Relaxed point defects in Ca3Al2P4 (C2/c)

Each is one defect in a periodic cell, named by the atoms that it adds and removes. Nearby atoms may have rearranged, and its site needn't be the most stable one. Unless it was free, the lattice is the bulk crystal's, which may come from another functional.

One P vacancy (Al12Ca18P23, charge +3), relaxed in r2SCAN:
53
Lattice="0 9.8214 0 -6.3625 4.9107 6.4606 12.59 0 6.4573" pbc="T T T"
Ca -0.087 0.951 1.602
Al 3.738 3.745 2.676
Ca 1.462 6.158 2.945
P 1.946 8.972 2.91
P 1.426 3.184 3.221
Al 2.672 1.263 3.267
P 4.894 1.718 3.37
Ca -1.58 3.627 3.414
P -1.466 6.597 3.395
Ca 4.808 8.578 3.458
P 4.29 5.793 3.623
P -1.996 10.641 3.668
Ca 6.284 3.996 4.845
Ca -0.153 8.762 4.81
Al 3.698 6.082 5.827
Al 10.025 1.222 5.874
Al -2.636 11.028 5.889
P 8.264 5.759 6.007
P -4.357 5.739 6.108
Ca -4.853 8.539 6.196
P 7.716 1.727 6.253
Ca 1.431 3.742 6.329
P 1.385 6.59 6.304
Ca 7.819 8.546 6.33
P -4.926 11.52 6.349
P 4.817 8.157 6.525
P 11.161 3.213 6.627
Ca -1.564 6.157 6.605
P -1.463 13.014 6.604
Ca 11.079 6.187 6.664
P 4.24 4.02 6.828
Ca 4.936 11.109 6.814
P -2.032 8.976 6.893
P 10.584 8.981 6.866
Al 8.856 3.717 7.037
Al -3.774 13.492 7.068
Al 2.659 8.246 7.235
Ca 6.266 5.864 8.071
Ca -0.178 10.826 8.115
Al 3.686 3.723 9.1
Al 9.967 8.598 9.105
P 1.867 9.118 9.141
P 8.207 4.071 9.272
P 1.37 13.035 9.423
P 7.668 8.114 9.534
Ca 1.446 6.169 9.616
Ca 7.786 11.098 9.551
P 4.836 11.543 9.836
Ca 4.761 8.581 10.024
P 4.26 5.786 10.08
Al 2.539 11.109 10.249
Al 8.813 6.113 10.284
Ca 6.237 13.782 11.318

One P vacancy (Al12Ca18P23, charge -1), relaxed in r2SCAN:
53
Lattice="0 9.8214 0 -6.3625 4.9107 6.4606 12.59 0 6.4573" pbc="T T T"
Ca 0.026 0.96 1.653
Al 3.716 3.685 2.651
Al -2.587 8.615 2.677
P 2.006 9.052 2.909
P 1.381 3.32 2.955
Ca 1.501 6.212 3.073
P 4.881 1.699 3.389
Ca -1.517 3.663 3.376
P -1.462 6.619 3.393
Ca 4.814 8.554 3.372
P 4.348 5.746 3.634
P -1.989 10.675 3.666
Al 2.505 11.165 4.058
Ca 6.3 3.928 4.837
Ca 0.03 8.865 4.898
Al 9.992 1.209 5.88
Al 3.684 6.128 5.871
Al -2.621 11.041 5.898
P 8.255 5.76 6.049
P -4.357 5.752 6.06
Ca 1.514 3.589 6.179
P 7.689 1.688 6.327
P 1.368 6.51 6.253
Ca 7.742 8.561 6.346
P -4.912 11.553 6.35
Ca -4.86 8.566 6.364
Ca 4.628 11.057 6.469
P 11.137 3.202 6.599
Ca -1.53 6.171 6.636
Ca 11.078 6.178 6.616
P 4.788 8.144 6.6
P -1.449 13.006 6.622
P 4.295 4.054 6.865
P -2.027 8.973 6.867
P 10.598 8.982 6.887
Al 8.838 3.691 7.026
Al 2.361 8.65 6.972
Al -3.762 13.536 7.104
Ca 0.011 10.692 8.041
Ca 6.244 5.856 8.061
Al 3.696 3.674 9.104
P 8.228 4.07 9.273
P 1.954 8.946 9.315
Ca 1.454 6.179 9.413
P 1.392 12.985 9.429
P 7.691 8.128 9.532
Ca 7.755 11.092 9.497
Ca 4.736 8.542 9.802
P 4.823 11.511 9.872
P 4.268 5.736 10.107
Al 8.828 6.127 10.27
Al 2.515 11.018 10.272
Ca 6.249 13.781 11.327

One P vacancy (Al12Ca18P23, charge -3), relaxed in r2SCAN:
53
Lattice="0 9.8214 0 -6.3625 4.9107 6.4606 12.59 0 6.4573" pbc="T T T"
Ca 0.087 0.999 1.843
Al 3.672 3.575 2.743
P 1.328 3.412 3.012
Ca 1.526 6.228 3.062
P 1.923 9.054 3.081
P 5.118 1.727 3.279
P -1.535 6.603 3.283
Ca -1.497 3.664 3.466
Ca 4.722 8.632 3.461
P 4.395 5.727 3.581
P -2.124 10.669 3.65
Al -3.792 6.14 3.851
Ca 6.38 3.941 4.695
Ca -0.262 8.671 4.858
Al 1.988 10.614 5.049
Al 3.761 6.091 5.821
Al 10.05 1.235 5.855
Al -2.667 11.049 5.917
P 8.297 5.739 5.977
Ca 1.507 3.609 6.059
P -4.379 5.794 6.12
P 1.421 6.492 6.229
Ca 7.79 8.548 6.204
P 7.75 1.71 6.304
Ca 4.756 11.068 6.268
P -4.935 11.618 6.426
Ca -4.903 8.61 6.537
P 11.153 3.218 6.602
Ca 11.095 6.197 6.601
P 4.901 8.086 6.584
P -1.504 13.025 6.633
Al 2.464 8.668 6.712
P 4.363 4.04 6.823
Ca -1.537 6.164 6.861
P -2.119 8.965 6.906
P 10.614 9.015 6.873
Al 8.871 3.704 7.037
Al -3.802 13.598 7.251
Ca 0.027 10.752 7.853
Ca 6.298 5.843 8.014
Al 3.743 3.685 9.065
Al 9.932 8.619 9.077
P 2.016 9.052 9.074
P 8.228 4.074 9.281
Ca 1.537 6.22 9.271
Ca 7.718 11.101 9.429
P 1.432 13.028 9.443
P 7.65 8.111 9.486
Ca 4.755 8.567 9.665
P 4.87 11.54 9.901
P 4.327 5.757 10.079
Al 2.553 11.044 10.186
Ca 6.283 13.807 11.36

One P vacancy (Al12Ca18P23, charge -2, atomic moments summing to 0.3 μB), loosely relaxed in r2SCAN:
53
Lattice="0 9.8214 0 -6.3625 4.9107 6.4606 12.59 0 6.4573" pbc="T T T"
Ca 0.087 0.99 1.783
Al 3.648 3.595 2.738
P 1.309 3.402 2.978
Ca 1.507 6.215 3.043
P 1.955 9.018 3.007
P -1.508 6.622 3.324
P 4.949 1.685 3.393
Ca -1.511 3.681 3.412
Ca 4.766 8.585 3.477
P 4.367 5.724 3.603
P -2.06 10.672 3.665
Ca 6.342 3.93 4.73
Al 2.258 10.699 4.784
Ca -0.164 8.729 4.871
Al 3.732 6.102 5.842
Al 10.041 1.224 5.862
Al -2.649 11.045 5.913
Ca 1.495 3.625 6.039
P 8.283 5.742 5.976
P -4.369 5.783 6.095
P 1.399 6.521 6.249
P 7.741 1.707 6.301
Ca 7.792 8.55 6.267
P -4.929 11.598 6.369
Ca -4.889 8.6 6.481
Ca 4.793 11.061 6.454
P 11.15 3.215 6.585
Ca 11.089 6.188 6.602
P 4.897 8.084 6.601
P -1.494 13.03 6.629
Al 2.484 8.675 6.72
P 4.325 4.038 6.827
Ca -1.546 6.172 6.844
P -2.08 8.972 6.914
P 10.622 9.006 6.883
Al 8.865 3.703 7.024
Al -3.791 13.574 7.176
Ca -0.005 10.774 7.927
Ca 6.282 5.84 8.024
Al 3.708 3.691 9.068
Al 9.959 8.624 9.101
P 1.979 9.039 9.074
P 8.229 4.08 9.269
Ca 1.473 6.209 9.336
P 1.405 13.019 9.436
P 7.664 8.123 9.494
Ca 7.743 11.101 9.491
Ca 4.741 8.557 9.717
P 4.85 11.535 9.861
P 4.293 5.754 10.079
Al 2.532 11.035 10.189
Al 8.811 6.145 10.291
Ca 6.266 13.812 11.338

One P vacancy (Al12Ca18P23, atomic moments summing to 0.3 μB), relaxed in r2SCAN:
53
Lattice="0 9.8214 0 -6.3625 4.9107 6.4606 12.59 0 6.4573" pbc="T T T"
Ca 0.021 0.952 1.66
Al 3.717 3.669 2.684
Al -2.603 8.604 2.664
P 1.991 9.017 2.922
P 1.405 3.227 3.096
Ca 1.492 6.184 3.062
P 4.877 1.691 3.425
Ca -1.532 3.646 3.391
P -1.471 6.607 3.394
Ca 4.816 8.554 3.39
P 4.334 5.751 3.627
P -1.998 10.658 3.671
Al 2.557 11.068 4.056
Ca 6.308 3.955 4.818
Ca -0.051 8.815 4.866
Al 10.019 1.216 5.879
Al 3.687 6.139 5.858
Al -2.632 11.028 5.904
P 8.262 5.762 6.023
P -4.361 5.744 6.069
Ca 1.502 3.621 6.214
P 7.714 1.702 6.305
P 1.372 6.548 6.271
Ca -4.864 8.55 6.341
Ca 7.773 8.561 6.326
P -4.92 11.537 6.363
P 11.153 3.211 6.612
Ca -1.549 6.161 6.639
Ca 11.079 6.182 6.606
P 4.772 8.175 6.565
Ca 4.76 11.101 6.551
P -1.462 13.006 6.621
P 4.286 4.067 6.848
Al 2.4 8.666 6.911
P -2.044 8.96 6.891
P 10.603 8.985 6.884
Al 8.851 3.702 7.029
Al -3.772 13.525 7.107
Ca -0.041 10.735 8.043
Ca 6.254 5.863 8.056
Al 3.696 3.692 9.094
P 1.929 9.004 9.217
P 8.222 4.07 9.268
Ca 1.457 6.195 9.439
P 1.389 13.01 9.421
P 7.678 8.122 9.523
Ca 7.762 11.091 9.512
Ca 4.726 8.556 9.806
P 4.827 11.52 9.846
P 4.272 5.751 10.099
Al 2.516 11.043 10.242
Al 8.817 6.123 10.272
Ca 6.247 13.78 11.32
